Relaxed point defects in NC4Nb5 (I4/m)

Each is one defect in a periodic cell, named by the atoms that it adds and removes. Nearby atoms may have rearranged, and its site needn't be the most stable one. Unless it was free, the lattice is the bulk crystal's, which may come from another functional.

One interstitial H atom (C16HN4Nb20), relaxed in r2SCAN with the lattice free:
41
Lattice="0.0143 -14.2161 -0.0235 0.0257 -21.3168 4.4465 -7.1439 21.3313 0.0284" pbc="T T T"
C -2.817 -5.694 -0.002
Nb -0.768 -4.948 0.022
C -1.398 -2.845 0.007
C -4.27 -1.413 0.006
Nb -2.191 -0.796 0.023
Nb -4.911 7.893 0.032
C -5.704 9.95 0.021
Nb -6.341 12.047 0.021
Nb -3.528 3.596 0.281
N -3.48 -3.429 2.141
C -0.681 -19.201 2.2
Nb -1.277 -17.001 2.198
C -2.102 -14.938 2.214
Nb -2.746 -12.859 2.224
C -0.719 -12.103 2.219
Nb -1.354 -9.868 2.24
Nb -4.329 -8.471 2.233
C -2.088 -7.849 2.222
C -4.957 -6.368 2.222
Nb -2.701 -5.892 2.201
Nb -5.901 -4.342 2.188
C -6.385 -2.129 2.227
Nb -4.326 -1.31 2.233
C -4.969 0.735 2.229
C -6.383 4.987 2.246
Nb -7.103 7.099 2.166
N -3.541 -10.661 2.262
Nb -7.077 0.007 2.311
Nb -5.754 2.781 2.254
H -3.85 -4.178 2.74
Nb -3.527 -10.654 4.317
Nb -4.888 -20.503 4.411
C -2.812 -19.88 4.419
Nb -0.779 -19.119 4.409
C -1.392 -17.045 4.442
Nb -6.283 -16.426 4.44
C -4.239 -15.628 4.441
Nb -2.153 -15.007 4.422
N -7.085 -14.209 4.448
C -5.657 -4.255 4.441
N -7.09 -7.1 4.457
